Relaxed structures from a DFT study of these cases:
- a top Hf atom (originally bonded to 4 O and 3 Cl) carrying 4 acac (the surface has 4 Cl fewer) on chlorinated monoclinic HfO2(-111), with 9.2 Cl per nm²
- a top Hf atom (originally bonded to 4 O and 3 Cl) carrying 3 acac (the surface has 3 Cl fewer) on chlorinated monoclinic HfO2(-111), with 9.2 Cl per nm²
- the reaction Hf(acac)3* + Cl* + Hacac(g) → Hf(acac)4* + HCl(g) at a top Hf atom (originally bonded to 4 O and 3 Cl) on chlorinated monoclinic HfO2(-111), with 9.2 Cl per nm²
- the reaction Hf(acac)4* → Hf vacancy + Hf(acac)4(g) at a top Hf atom (originally bonded to 4 O and 3 Cl) on chlorinated monoclinic HfO2(-111), with 9.2 Cl per nm²
- the reaction Hf* + 4 Cl* → Hf vacancy + HfCl4(g) at a top Hf atom (originally bonded to 4 O and 3 Cl) on chlorinated monoclinic HfO2(-111), with 9.2 Cl per nm²
- the reaction Hf* + 4 Cl* + 4 Hacac(g) → Hf vacancy + Hf(acac)4(g) + 4 HCl(g) at a top Hf atom (originally bonded to 4 O and 3 Cl) on chlorinated monoclinic HfO2(-111), with 9.2 Cl per nm²

They can include metastable forms and reference structures, such as a clean host or a free molecule. Learned potentials proposed many of the starting structures, and made any amorphous part.

A slab (C20Cl20H28Hf36O68), relaxed in r2SCAN+rVV10 with the first 42 atoms held:
172
Lattice="11.8704 0 0 -4.9449 11.0328 0 0 0 30" pbc="T T F"
Cl 4.511 2.11 6
Cl -1.092 5.788 6.001
Cl 5.171 9.465 6
Cl -0.351 2.509 6.469
Cl 5.913 6.187 6.468
Cl 0.31 9.863 6.469
Cl 7.944 3.608 6.684
Cl 2.34 7.286 6.684
Cl -3.265 10.963 6.684
Cl 7.888 0.628 6.99
Cl 2.283 4.305 6.99
Cl -3.322 7.982 6.99
O 10.39 0.469 8.192
Hf 9.594 2.335 8.177
O 4.785 4.146 8.191
Hf 3.989 6.012 8.177
O -0.821 7.824 8.192
Hf -1.616 9.69 8.177
Hf 3.752 2.41 8.281
Hf -1.853 6.087 8.281
Hf 4.413 9.765 8.281
O 4.139 0.48 8.472
O -1.466 4.158 8.473
O 4.799 7.835 8.473
Hf 6.124 0.074 8.667
Hf 0.519 3.752 8.666
Hf 6.784 7.429 8.666
O 1.78 2.051 8.759
O 8.045 5.729 8.76
O 2.44 9.406 8.759
Hf 0.452 0.42 8.874
Hf 6.717 4.098 8.874
Hf 1.112 7.775 8.874
O 5.896 2.092 9.122
O 0.29 5.77 9.121
O 6.556 9.447 9.121
O -0.585 2.196 9.509
O 5.681 5.873 9.509
O 0.076 9.551 9.509
O 8.383 2.891 9.671
O 2.777 6.569 9.671
O -2.828 10.246 9.671
O 3.765 2.921 10.364
O -1.879 6.596 10.419
O 4.449 10.281 10.391
O 6.622 0.192 10.73
O 0.996 3.855 10.728
O 7.287 7.542 10.768
O 0.238 0.273 10.995
O 6.498 3.988 10.962
O 0.881 7.649 11.001
Hf 5.463 2.008 11.237
Hf -0.199 5.709 11.286
Hf 6.111 9.375 11.283
O 4.852 7.763 11.424
O 4.21 0.411 11.494
O -1.417 4.079 11.513
Hf -0.266 2.288 11.607
Hf 5.967 5.979 11.558
Hf 8.511 3.458 11.698
Hf 2.908 7.194 11.721
Hf 0.403 9.656 11.656
Hf -2.672 10.815 11.696
O 9.675 1.688 11.843
O 4.056 5.375 11.834
O -1.544 9.041 11.824
Hf 2.786 3.772 11.918
Hf 8.386 0.098 11.951
Hf -2.773 7.435 12.046
O 1.785 1.82 12.287
O 2.465 9.212 12.27
O 7.949 5.495 12.393
O 7.217 1.97 12.454
O 1.578 5.571 12.465
O -3.951 9.264 12.582
O 4.531 2.901 12.811
O -1.124 6.528 12.926
O 5.172 10.186 12.896
O -0.156 2.735 13.617
O 0.503 10.061 13.646
O 8.843 3.529 13.836
O 3.037 7.238 13.76
O -2.305 10.986 13.809
O 8.029 0.093 14.028
O 2.523 3.728 14.034
Cl 5.779 6.697 14.009
O -3.226 7.314 14.25
Hf 1.536 1.679 14.416
Hf 7.862 5.334 14.474
Hf 1.91 5.709 14.54
Hf 2.244 9.032 14.477
O 0.253 0.107 14.589
Hf 7.615 1.988 14.736
Hf -3.429 9.379 14.7
Hf 4.532 3.166 14.769
O 6.473 3.885 14.755
O 5.656 1.436 14.871
Hf 5.107 10.665 14.852
O 0.082 5.067 14.981
O 0.914 7.471 14.99
O -1.462 8.921 14.952
Hf -1.275 3.485 15.088
Hf -1.074 6.91 15.1
Hf -0.637 10.887 15.153
O 9.688 1.587 15.293
O 3.302 1.731 15.461
O 9.531 5.186 15.541
O 3.866 9.282 15.516
Cl 3.674 5.129 16.286
Cl 6.56 8.922 16.251
H 6.375 6.084 16.542
Cl 0.46 2.561 16.641
Cl 1.09 10.005 16.686
Cl -2.565 10.518 16.908
H 8.098 6.494 16.988
Cl 7.574 2.333 17.15
H 7.428 4.872 17.335
C 7.198 5.939 17.252
Cl -1.086 7.095 17.492
H 3.758 9.831 17.946
H 3.099 2.273 18.125
C 6.69 6.398 18.603
H 5.216 10.443 18.731
O 5.548 5.97 18.915
C 4.15 10.236 18.879
H 8.478 7.497 18.968
H 8.596 0.139 19.127
H 1.811 1.749 19.223
C 2.753 2.291 19.162
C 7.527 7.194 19.382
C 2.64 3.713 19.624
O 4.151 7.999 19.612
O 3.734 4.362 19.661
H 3.512 1.786 19.762
H 0.519 3.637 19.905
C 1.403 4.256 19.972
C 4.022 9.208 19.968
H 7.166 2.524 20.305
H -0.907 5.532 20.324
C 1.261 5.603 20.334
H -0.185 7.163 20.287
O 2.231 6.417 20.417
Hf 4.361 6.141 20.73
C -0.088 6.154 20.684
C 7.216 7.572 20.695
H -2.802 8.678 20.884
O 5.916 4.694 21.218
O 6.149 7.263 21.298
C 3.807 9.63 21.286
C 7.08 2.662 21.387
C -3.669 8.392 21.476
H 3.697 10.691 21.466
H 7.976 3.194 21.712
C 5.871 3.507 21.66
H -0.146 6.222 21.775
H 7.028 1.688 21.871
H 7.7 9.285 21.855
O 3.508 4.956 22.327
O 3.806 7.496 22.305
H -3.341 7.817 22.346
C 4.788 2.978 22.37
C 3.696 8.758 22.371
H 4.85 1.965 22.741
C 3.683 3.76 22.716
H 1.658 3.255 23.093
C 2.616 3.208 23.616
C 3.419 9.306 23.741
H 3.316 10.389 23.747
H 2.816 2.184 23.924
H 2.508 8.848 24.13
H 4.231 9.013 24.41
H 2.53 3.846 24.498
